Relaxed structures from a DFT study of atomic Zn adsorbed on Mo(110) precovered with 14.3 Zn per nm²

They can include metastable forms and reference structures, such as a clean host or a free molecule. Learned potentials proposed many of the starting structures, and made any amorphous part.

A slab (Mo64Zn17), relaxed in rev-vdW-DF2 with the first 32 atoms held:
81
Lattice="10.9074 0 0 -3.6358 10.2836 0 0 0 25" pbc="T T F"
Mo 0 0 6
Mo 2.727 0 6
Mo 5.454 0 6
Mo 8.181 0 6
Mo -0.909 2.571 6
Mo 1.818 2.571 6
Mo 4.545 2.571 6
Mo 7.272 2.571 6
Mo -1.818 5.142 6
Mo 0.909 5.142 6
Mo 3.636 5.142 6
Mo 6.363 5.142 6
Mo -2.727 7.713 6
Mo 0 7.713 6
Mo 2.727 7.713 6
Mo 5.454 7.713 6
Mo 0.909 1.285 8.226
Mo 3.636 1.285 8.226
Mo 6.363 1.285 8.226
Mo 9.089 1.285 8.226
Mo 0 3.856 8.226
Mo 2.727 3.856 8.226
Mo 5.454 3.856 8.226
Mo 8.181 3.856 8.226
Mo -0.909 6.427 8.226
Mo 1.818 6.427 8.226
Mo 4.545 6.427 8.226
Mo 7.272 6.427 8.226
Mo -1.818 8.998 8.226
Mo 0.909 8.998 8.226
Mo 3.636 8.998 8.226
Mo 6.363 8.998 8.226
Mo -0.001 0.001 10.457
Mo 8.175 0.002 10.457
Mo 1.815 2.574 10.454
Mo 4.544 2.57 10.456
Mo 7.264 2.576 10.467
Mo 9.995 2.576 10.457
Mo -1.815 5.139 10.454
Mo 0.913 5.137 10.457
Mo 3.643 5.137 10.467
Mo 6.363 5.143 10.456
Mo -2.725 7.716 10.452
Mo 0.001 7.712 10.457
Mo 2.733 7.711 10.457
Mo 5.45 7.714 10.454
Mo -0.911 10.281 10.452
Mo 1.822 10.282 10.454
Mo 0.903 1.279 12.639
Mo 3.623 1.267 12.614
Mo 9.089 1.286 12.637
Mo -0.903 6.434 12.639
Mo 1.818 6.427 12.637
Mo 7.284 6.445 12.614
Mo 0.905 8.99 12.639
Mo 6.367 9.006 12.639
Mo 6.358 1.291 12.672
Mo 0 3.856 12.664
Mo 2.734 3.853 12.672
Mo 5.454 3.856 12.697
Mo 8.174 3.859 12.672
Mo 4.55 6.422 12.672
Mo -1.818 8.998 12.654
Mo 3.636 8.998 12.664
Zn 2.732 0.008 14.833
Zn 8.191 0.052 14.844
Zn 4.409 2.38 14.846
Zn 9.953 2.544 14.844
Zn 1.727 2.57 14.842
Zn -1.728 5.144 14.843
Zn 0.954 5.17 14.845
Zn 6.497 5.333 14.846
Zn -0.006 7.717 14.842
Zn 2.715 7.662 14.845
Zn 8.175 7.705 14.833
Zn 5.425 7.799 14.842
Zn 1.846 10.198 14.843
Zn -3.631 10.28 14.841
Zn 7.225 2.604 14.87
Zn 3.681 5.11 14.871
Zn 5.454 3.856 16.596

A slab (Mo64Zn17), relaxed in rev-vdW-DF2 with the first 32 atoms held:
81
Lattice="10.9074 0 0 -3.6358 10.2836 0 0 0 25" pbc="T T F"
Mo 0 0 6
Mo 2.727 0 6
Mo 5.454 0 6
Mo 8.181 0 6
Mo -0.909 2.571 6
Mo 1.818 2.571 6
Mo 4.545 2.571 6
Mo 7.272 2.571 6
Mo -1.818 5.142 6
Mo 0.909 5.142 6
Mo 3.636 5.142 6
Mo 6.363 5.142 6
Mo -2.727 7.713 6
Mo 0 7.713 6
Mo 2.727 7.713 6
Mo 5.454 7.713 6
Mo 0.909 1.285 8.226
Mo 3.636 1.285 8.226
Mo 6.363 1.285 8.226
Mo 9.089 1.285 8.226
Mo 0 3.856 8.226
Mo 2.727 3.856 8.226
Mo 5.454 3.856 8.226
Mo 8.181 3.856 8.226
Mo -0.909 6.427 8.226
Mo 1.818 6.427 8.226
Mo 4.545 6.427 8.226
Mo 7.272 6.427 8.226
Mo -1.818 8.998 8.226
Mo 0.909 8.998 8.226
Mo 3.636 8.998 8.226
Mo 6.363 8.998 8.226
Mo 0.003 0.003 10.452
Mo 2.729 -0.001 10.457
Mo 8.177 0.002 10.454
Mo -0.909 2.571 10.457
Mo 1.816 2.567 10.452
Mo 4.549 2.569 10.454
Mo 7.266 2.573 10.457
Mo 0.906 5.145 10.454
Mo 3.636 5.141 10.456
Mo 6.355 5.147 10.467
Mo 9.086 5.147 10.457
Mo -2.724 7.709 10.454
Mo 0.004 7.707 10.457
Mo 2.735 7.707 10.467
Mo 5.455 7.713 10.456
Mo 1.824 10.282 10.457
Mo 3.634 1.277 12.639
Mo 9.095 1.292 12.639
Mo -0.004 3.849 12.639
Mo 2.716 3.837 12.615
Mo 8.183 3.855 12.635
Mo -1.811 9.003 12.639
Mo 0.912 8.996 12.637
Mo 6.378 9.015 12.614
Mo 0.911 1.285 12.655
Mo 6.365 1.285 12.663
Mo 5.451 3.861 12.673
Mo -0.907 6.426 12.663
Mo 1.827 6.423 12.671
Mo 4.546 6.427 12.697
Mo 7.266 6.429 12.673
Mo 3.643 8.992 12.671
Zn 2.725 0.002 14.841
Zn 8.156 0.085 14.842
Zn 4.58 2.484 14.843
Zn -0.897 2.563 14.841
Zn 1.829 2.577 14.835
Zn 7.288 2.621 14.843
Zn 3.504 4.951 14.846
Zn 0.822 5.138 14.841
Zn 9.048 5.11 14.843
Zn -2.633 7.709 14.843
Zn 0.048 7.738 14.843
Zn 5.591 7.902 14.845
Zn 1.811 10.23 14.843
Zn 7.27 10.271 14.834
Zn 6.321 5.172 14.868
Zn 2.776 7.678 14.87
Zn 4.549 6.428 16.593

A slab (Mo64Zn17), relaxed in rev-vdW-DF2 with the first 32 atoms held:
81
Lattice="10.9074 0 0 -3.6358 10.2836 0 0 0 25" pbc="T T F"
Mo 0 0 6
Mo 2.727 0 6
Mo 5.454 0 6
Mo 8.181 0 6
Mo -0.909 2.571 6
Mo 1.818 2.571 6
Mo 4.545 2.571 6
Mo 7.272 2.571 6
Mo -1.818 5.142 6
Mo 0.909 5.142 6
Mo 3.636 5.142 6
Mo 6.363 5.142 6
Mo -2.727 7.713 6
Mo 0 7.713 6
Mo 2.727 7.713 6
Mo 5.454 7.713 6
Mo 0.909 1.285 8.226
Mo 3.636 1.285 8.226
Mo 6.363 1.285 8.226
Mo 9.089 1.285 8.226
Mo 0 3.856 8.226
Mo 2.727 3.856 8.226
Mo 5.454 3.856 8.226
Mo 8.181 3.856 8.226
Mo -0.909 6.427 8.226
Mo 1.818 6.427 8.226
Mo 4.545 6.427 8.226
Mo 7.272 6.427 8.226
Mo -1.818 8.998 8.226
Mo 0.909 8.998 8.226
Mo 3.636 8.998 8.226
Mo 6.363 8.998 8.226
Mo 2.723 0.002 10.454
Mo 5.456 0.003 10.452
Mo 8.182 -0.001 10.457
Mo -0.905 2.569 10.454
Mo 1.812 2.573 10.457
Mo 4.543 2.572 10.457
Mo 7.269 2.568 10.452
Mo -1.819 5.141 10.456
Mo 0.901 5.147 10.467
Mo 3.632 5.147 10.457
Mo 6.36 5.145 10.454
Mo -2.72 7.708 10.467
Mo 0 7.714 10.456
Mo 2.73 7.71 10.454
Mo 5.457 7.708 10.457
Mo -3.63 10.282 10.457
Mo 3.64 1.293 12.639
Mo 9.085 1.278 12.639
Mo 5.448 3.85 12.639
Mo 8.168 3.838 12.615
Mo 2.727 3.857 12.637
Mo 0.922 9.016 12.615
Mo 3.642 9.005 12.639
Mo 6.363 8.998 12.637
Mo 0.909 1.286 12.664
Mo 6.363 1.285 12.654
Mo -0.005 3.862 12.672
Mo -0.91 6.428 12.697
Mo 1.811 6.43 12.672
Mo 4.544 6.427 12.664
Mo 7.278 6.424 12.672
Mo -1.813 8.993 12.672
Zn 8.167 0.01 14.841
Zn 2.689 0.092 14.843
Zn 10.019 2.492 14.841
Zn 1.821 2.629 14.844
Zn 4.543 2.572 14.841
Zn 7.269 2.585 14.834
Zn 8.946 4.957 14.846
Zn 3.583 5.119 14.844
Zn 6.264 5.147 14.843
Zn 2.808 7.719 14.841
Zn 5.491 7.746 14.844
Zn 0.126 7.909 14.846
Zn 7.252 10.238 14.844
Zn 1.804 10.281 14.834
Zn 0.855 5.18 14.871
Zn -2.688 7.685 14.87
Zn -0.914 6.431 16.597

A slab (Mo64Zn16), relaxed in rev-vdW-DF2 with the first 32 atoms held:
80
Lattice="10.9074 0 0 -3.6358 10.2836 0 0 0 25" pbc="T T F"
Mo 0 0 6
Mo 2.727 0 6
Mo 5.454 0 6
Mo 8.181 0 6
Mo -0.909 2.571 6
Mo 1.818 2.571 6
Mo 4.545 2.571 6
Mo 7.272 2.571 6
Mo -1.818 5.142 6
Mo 0.909 5.142 6
Mo 3.636 5.142 6
Mo 6.363 5.142 6
Mo -2.727 7.713 6
Mo 0 7.713 6
Mo 2.727 7.713 6
Mo 5.454 7.713 6
Mo 0.909 1.285 8.226
Mo 3.636 1.285 8.226
Mo 6.363 1.285 8.226
Mo 9.089 1.285 8.226
Mo 0 3.856 8.226
Mo 2.727 3.856 8.226
Mo 5.454 3.856 8.226
Mo 8.181 3.856 8.226
Mo -0.909 6.427 8.226
Mo 1.818 6.427 8.226
Mo 4.545 6.427 8.226
Mo 7.272 6.427 8.226
Mo -1.818 8.998 8.226
Mo 0.909 8.998 8.226
Mo 3.636 8.998 8.226
Mo 6.363 8.998 8.226
Mo 0 0 10.456
Mo 2.727 0 10.456
Mo 5.454 0 10.456
Mo 8.181 0 10.456
Mo -0.909 2.571 10.456
Mo 1.818 2.571 10.456
Mo 4.545 2.571 10.456
Mo 7.272 2.571 10.457
Mo -1.818 5.142 10.456
Mo 0.909 5.142 10.456
Mo 3.636 5.142 10.457
Mo 6.363 5.142 10.456
Mo -2.727 7.713 10.456
Mo 0 7.713 10.457
Mo 2.727 7.713 10.456
Mo 5.454 7.713 10.456
Mo 0.909 1.285 12.649
Mo 3.636 1.285 12.649
Mo 6.363 1.285 12.649
Mo 9.09 1.285 12.649
Mo 0 3.856 12.649
Mo 2.727 3.856 12.649
Mo 5.454 3.856 12.65
Mo 8.181 3.856 12.649
Mo -0.909 6.427 12.65
Mo 1.818 6.427 12.65
Mo 4.545 6.427 12.649
Mo 7.272 6.427 12.649
Mo -1.818 8.998 12.649
Mo 0.909 8.998 12.65
Mo 3.636 8.998 12.649
Mo 6.363 8.998 12.649
Zn 0 0 14.838
Zn 2.727 0 14.837
Zn 5.453 0 14.838
Zn 8.18 0 14.837
Zn -0.909 2.571 14.837
Zn 1.818 2.571 14.838
Zn 4.544 2.571 14.837
Zn 7.271 2.571 14.837
Zn -1.819 5.142 14.838
Zn 0.908 5.142 14.838
Zn 3.635 5.142 14.838
Zn 6.362 5.142 14.837
Zn -2.727 7.713 14.837
Zn 0 7.713 14.839
Zn 2.726 7.713 14.838
Zn 5.453 7.713 14.838
